Relaxed structures: P6/mmm YB2(11-20) on Pm-3m BaNbO3(100)

3 cells of YB2(11-20) on 4 of BaNbO3(100), with [1-100] along [011]; the film is strained by +1.2% and −0.2% in the plane and +0.0% along its normal. The learned potential PET-MAD placed the film on the substrate, for up to three pairs of terminations. DFT then relaxed up to 6 Å on each side of the interface, with the rest of the substrate held and the rest of the film rigid, and the same atoms of each slab alone.

The interface (42 B, 12 Ba, 12 Nb, 36 O and 21 Y atoms), relaxed in r2SCAN+rVV10:
123
Lattice="4.0871 4.0871 0 -8.1741 8.1741 0 0 0 35.84" pbc="T T F"
O 2.04 2.039 6.614
O -2.047 6.126 6.614
O 2.041 6.126 6.614
O -2.047 10.213 6.614
Ba -4.081 4.086 6.699
Ba 0.006 4.086 6.699
Ba -8.168 8.173 6.699
Ba -4.081 8.173 6.699
O 0 2.042 8.627
O -2.042 4.084 8.627
O 2.045 4.084 8.627
O -4.087 6.129 8.627
Nb -2.044 6.128 8.628
O 0 6.129 8.627
Nb 2.043 6.128 8.628
O -6.129 8.171 8.627
O -2.042 8.171 8.627
Nb -6.131 10.215 8.628
O -4.087 10.216 8.627
Nb -2.044 10.215 8.628
O 2.043 2.043 10.679
Ba -0.003 4.083 10.713
Ba 4.085 4.083 10.713
O -6.131 6.13 10.679
O -2.044 6.13 10.679
O 2.043 6.13 10.679
Ba -4.09 8.17 10.713
Ba -0.003 8.17 10.713
O -0.011 2.038 12.706
O -2.047 4.075 12.707
O 2.039 4.083 12.734
Nb -6.127 6.132 12.701
O -4.078 6.129 12.675
O -0.003 6.125 12.734
O -6.131 8.181 12.675
O -2.04 8.172 12.729
O -4.088 10.219 12.73
Nb 2.037 2.043 12.76
Nb -2.042 6.123 12.761
Nb 2.038 6.124 12.771
O -6.034 6.223 14.703
O -2.033 2.052 14.755
O -2.097 6.082 14.751
Ba -4.115 8.141 14.756
O -6.179 10.16 14.751
Ba -0.023 0.085 14.877
Ba -3.999 4.062 14.882
Ba -0.063 4.023 14.99
O -2.052 8.217 16.541
O -4.043 10.207 16.535
O 2.039 4.021 16.703
O -0.06 6.123 16.705
Nb -2.121 10.14 16.661
O -4.113 6.183 16.858
Nb -2.051 6.286 16.923
O -6.077 8.144 16.858
Nb -5.972 10.205 16.916
O -0.017 1.972 16.967
O -2.109 4.067 16.969
Nb 1.919 5.999 17.036
Y -4.901 7.34 18.864
Y 0.258 1.656 19.146
Y -2.402 4.325 19.151
B -2.24 7.095 19.308
B -5.141 9.999 19.308
B 1.667 5.732 19.354
B -1.147 8.382 19.504
B -3.849 11.088 19.5
B 0.48 4.541 19.565
B -0.342 3.719 20.822
B -4.407 5.12 20.76
B -3.05 6.432 20.819
B -7.115 7.829 20.76
B -5.804 9.186 20.817
Y -3.07 9.167 20.797
B -1.688 2.374 20.883
Y 2.4 3.729 20.868
Y -0.333 6.459 20.87
Y -5.105 7.131 22.42
Y 0.36 1.678 22.47
Y -2.384 4.421 22.471
B 0.362 4.423 22.502
B 1.73 5.791 22.507
B -2.399 7.127 22.48
B -1.034 8.487 22.485
B -5.108 9.837 22.48
B -3.748 11.203 22.485
B -1.698 2.363 24.11
B -0.329 3.733 24.109
Y 2.392 3.729 24.11
B -4.423 5.087 24.11
B -3.054 6.458 24.109
Y -0.333 6.454 24.11
B -7.148 7.812 24.11
B -5.779 9.182 24.109
Y -3.058 9.179 24.11
B 0.348 4.409 25.723
B 1.712 5.774 25.721
B -2.376 7.134 25.723
B -1.013 8.499 25.721
B -5.101 9.858 25.723
B -3.738 11.223 25.721
Y 0.35 1.686 25.79
Y -2.375 4.411 25.79
Y -5.099 7.136 25.79
Y 2.394 3.728 27.367
Y -0.331 6.453 27.367
Y -3.056 9.178 27.367
B -1.671 2.389 27.453
B -0.357 3.703 27.455
B -4.396 5.114 27.453
B -3.082 6.428 27.455
B -7.12 7.839 27.453
B -5.807 9.153 27.455
B 0.438 4.499 28.808
B 1.622 5.682 28.807
B -2.286 7.223 28.808
B -1.103 8.406 28.807
B -5.011 9.948 28.808
B -3.828 11.131 28.807
Y 0.352 1.686 29.228
Y -2.373 4.41 29.228
Y -5.097 7.135 29.228

The strained slab of P6/mmm YB2(11-20) alone (42 B and 21 Y atoms), relaxed in r2SCAN+rVV10:
63
Lattice="4.0871 4.0871 0 -8.1741 8.1741 0 0 0 24" pbc="T T F"
Y 0.34 1.671 6.945
Y -2.384 4.395 6.945
Y -5.109 7.12 6.945
B 0.443 4.498 7.342
B 1.601 5.656 7.341
B -2.282 7.222 7.341
B -1.124 8.38 7.341
B -5.007 9.947 7.341
B -3.849 11.105 7.341
B -1.678 2.377 8.669
B -0.366 3.689 8.67
B -4.403 5.102 8.669
B -3.091 6.414 8.669
B -7.127 7.827 8.669
B -5.815 9.139 8.669
Y 2.384 3.714 8.77
Y -0.341 6.439 8.77
Y -3.065 9.164 8.77
Y 0.341 1.671 10.343
Y -2.384 4.396 10.343
Y -5.109 7.12 10.343
B 0.34 4.395 10.396
B 1.704 5.759 10.396
B -2.384 7.12 10.396
B -1.021 8.484 10.396
B -5.109 9.845 10.396
B -3.745 11.208 10.396
B -1.706 2.348 12
B -0.337 3.718 11.999
Y 2.384 3.715 12
B -4.431 5.073 12
B -3.062 6.443 11.999
Y -0.341 6.439 12
B -7.156 7.797 12
B -5.787 9.168 11.999
Y -3.065 9.164 12
B 0.34 4.394 13.613
B 1.704 5.759 13.612
B -2.384 7.119 13.613
B -1.021 8.484 13.612
B -5.109 9.844 13.613
B -3.746 11.209 13.612
Y 0.342 1.672 13.681
Y -2.383 4.396 13.681
Y -5.107 7.121 13.681
B -1.679 2.374 15.343
B -0.365 3.689 15.345
Y 2.386 3.714 15.257
B -4.404 5.099 15.343
B -3.09 6.413 15.345
Y -0.339 6.438 15.257
B -7.128 7.824 15.343
B -5.814 9.138 15.345
Y -3.064 9.163 15.257
B 0.43 4.484 16.698
B 1.614 5.667 16.697
B -2.294 7.209 16.698
B -1.111 8.392 16.697
B -5.019 9.934 16.698
B -3.836 11.116 16.697
Y 0.344 1.671 17.118
Y -2.38 4.396 17.118
Y -5.105 7.12 17.118

The interface (42 B, 12 Ba, 12 Nb, 36 O and 21 Y atoms), relaxed in r2SCAN+rVV10:
123
Lattice="4.0871 4.0871 0 -8.1741 8.1741 0 0 0 38.4" pbc="T T F"
O 0.001 2.045 7.683
O -2.045 4.086 7.681
O 2.042 4.086 7.681
O -4.087 6.132 7.683
O 0.001 6.132 7.683
O -6.132 8.173 7.681
O -2.045 8.173 7.681
O -4.087 10.219 7.683
Nb -2.043 2.044 7.751
Nb 2.044 2.044 7.751
Nb -6.13 6.131 7.751
Nb -2.043 6.131 7.751
Ba -0.002 4.085 9.644
Ba 4.085 4.085 9.644
Ba -4.089 8.173 9.644
Ba -0.002 8.173 9.644
O -2.042 2.043 9.687
O -6.129 6.13 9.687
O -2.042 6.13 9.687
O -6.129 10.217 9.687
Nb -2.042 2.043 11.75
O 0.002 2.044 11.745
O -2.041 4.087 11.744
O 2.046 4.087 11.744
Nb -6.129 6.13 11.75
O -4.085 6.131 11.745
Nb -2.042 6.13 11.75
O 0.002 6.131 11.745
O -6.128 8.174 11.744
O -2.041 8.174 11.744
Nb -6.129 10.217 11.75
O -4.086 10.218 11.745
O -2.028 2.03 13.813
Ba -4.085 4.088 13.762
Ba 0.007 4.084 13.811
O -6.142 6.144 13.813
O -2.04 6.131 13.753
Ba -8.171 8.174 13.779
Ba -4.088 8.179 13.811
O -6.128 10.218 13.789
O -0.01 2.037 15.846
O -2.05 4.088 15.757
O 2.054 4.102 15.848
O -4.084 6.122 15.755
Nb -2.04 6.131 15.844
O 0.004 6.142 15.762
O -6.135 8.162 15.848
O -2.029 8.176 15.76
O -4.07 10.226 15.85
Nb -2.051 2.058 15.88
Nb -6.114 6.12 15.881
Nb -6.128 10.218 15.88
O 2.046 2.045 17.743
Ba -4.082 4.087 17.711
O -2.047 6.129 17.686
Ba -0.003 0.002 17.77
O -2.169 2.182 17.88
O -5.985 5.998 17.879
Ba 0.053 4.05 18.146
Ba -4.122 8.225 18.143
Y -2.491 2.522 20.487
Y -5.637 5.668 20.489
Y -8.144 8.185 20.827
B -2.603 5.552 20.893
B -1.427 6.729 20.89
B 0.114 2.79 20.969
B 1.333 4.007 20.967
B -5.367 8.272 20.969
B -4.151 9.49 20.968
B -3.419 4.738 22.192
B -0.615 7.542 22.196
B -0.644 2.046 22.419
Y -0.661 4.784 22.368
B 2.078 4.767 22.419
B -6.111 7.513 22.42
Y -3.372 7.496 22.367
Y -6.104 10.228 22.434
B -3.389 10.234 22.419
Y -2.714 2.751 23.972
Y -5.405 5.443 23.972
B 0.015 2.736 24.061
B 1.388 4.109 24.061
B -2.677 5.48 24.054
B -1.354 6.803 24.053
Y -8.147 8.184 24.055
B -5.421 8.172 24.061
B -4.048 9.545 24.061
B -0.651 2.058 25.667
B -3.375 4.782 25.667
Y -0.654 4.778 25.668
B 2.067 4.774 25.668
B -6.1 7.507 25.667
Y -3.379 7.503 25.668
B -0.657 7.499 25.668
Y -6.104 10.228 25.668
B -3.382 10.223 25.668
Y -2.696 2.735 27.348
B 0.027 2.733 27.281
B 1.391 4.098 27.279
Y -5.421 5.46 27.348
B -2.698 5.458 27.281
B -1.334 6.823 27.279
Y -8.145 8.185 27.348
B -5.423 8.183 27.281
B -4.059 9.548 27.279
Y -0.652 4.777 28.925
Y -3.377 7.502 28.925
Y -6.102 10.227 28.925
B -0.678 2.028 29.013
B -3.403 4.753 29.013
B 2.095 4.801 29.011
B -6.128 7.477 29.013
B -0.63 7.526 29.011
B -3.355 10.25 29.011
B 0.117 2.823 30.366
B 1.3 4.006 30.365
B -2.608 5.548 30.366
B -1.424 6.731 30.365
B -5.332 8.273 30.366
B -4.149 9.456 30.365
Y -2.694 2.735 30.786
Y -5.419 5.46 30.786
Y -8.143 8.184 30.786
